Relaxed surfaces of InAlO2 (R-3m)

Miller indices refer to the conventional cell with roughly a = 2.9 Å, c = 19.1 Å. A slab's termination, or an adsorbate's site, needn't be the most stable one. Unless it was free, the lattice is the bulk crystal's, which may come from another functional.

A (0001) slab (4 Al, 4 In and 8 O atoms), relaxed in r2SCAN:
16
Lattice="2.8973 0 0 0 5.0183 0 0 0 27.224" pbc="T T F"
In 0 1.363 7.606
O 0 0.043 9.432
O 1.449 2.465 9.394
Al 0 3.356 10.336
Al 1.449 0.833 10.442
O 1.449 4.168 11.326
O 0 1.689 11.368
In 0 1.678 13.624
In 1.449 4.177 13.6
O 0 1.687 15.898
O 1.449 4.166 15.856
Al 0 0.003 16.782
Al 1.449 2.498 16.888
O 1.449 0.794 17.792
O 0 3.39 17.83
In 1.449 4.492 19.618

A (0001) slab (2 Al, 2 In and 4 O atoms), relaxed in r2SCAN with the first 3 atoms held:
8
Lattice="2.8973 0 0 -1.4487 2.5092 0 0 0 24.9632" pbc="T T F"
Al 1.449 0.836 10.391
O 0 1.673 11.351
In 0 1.673 13.612
In 0 0 7.204
O 0 0 9.391
O 0 1.673 15.717
Al 0 0 16.843
O 1.449 0.836 17.59

A (0 1 -1 11) slab (16 Al, 16 In and 32 O atoms), relaxed in r2SCAN:
64
Lattice="5.7947 0 0 1.4487 11.2314 0 0 0 25.8535" pbc="T T F"
In 5.803 1.839 6.495
O 4.401 3.245 7.629
O 1.391 3.283 7.636
Al 2.889 4.477 8.087
Al 5.791 4.527 8.166
O 1.453 5.642 8.219
O 4.33 5.625 8.198
In 3.021 10.681 8.235
In 5.867 9.638 8.439
O 5.837 1.196 9.018
O 2.837 1.179 9.062
Al 4.33 2.41 9.354
Al 1.447 2.465 9.411
O 2.902 3.635 9.715
O 5.783 3.644 9.773
In 1.482 7.244 9.751
In 4.327 7.226 9.77
O 2.896 10.473 10.439
O 5.797 10.448 10.452
Al 5.794 0.444 10.828
Al 2.895 0.451 10.836
O 4.346 1.65 11.087
O 1.439 1.673 11.137
In 2.901 5.17 11.486
In 5.792 5.198 11.477
O 1.447 8.397 11.878
O 4.348 8.397 11.883
Al 2.898 9.594 12.183
Al 5.795 9.593 12.199
O 1.448 10.847 12.505
O 4.347 10.848 12.51
In 1.443 3.019 12.93
In 4.352 3.001 12.923
O 2.896 6.403 13.344
O 5.796 6.404 13.348
Al 1.449 7.658 13.654
Al 4.346 7.658 13.67
O 2.896 8.854 13.97
O 5.796 8.854 13.976
In 2.893 0.85 14.368
In 5.797 0.821 14.377
O 4.356 4.347 14.717
O 1.449 4.37 14.767
Al 2.9 5.569 15.017
Al 5.795 5.575 15.026
O 1.447 6.804 15.402
O 4.347 6.778 15.415
O 2.893 2.384 16.139
O 5.806 2.376 16.08
In 2.917 10.025 16.084
In 5.761 10.007 16.103
Al 4.347 3.554 16.443
Al 1.465 3.61 16.499
O 2.957 4.84 16.792
O 5.752 4.824 16.835
In 1.376 7.613 17.414
O 4.341 0.378 17.635
In 4.222 6.57 17.618
O 1.464 0.394 17.656
Al 5.798 1.492 17.687
Al 2.906 1.543 17.766
O 4.404 2.737 18.217
O 1.394 2.774 18.224
In 5.786 4.181 19.358
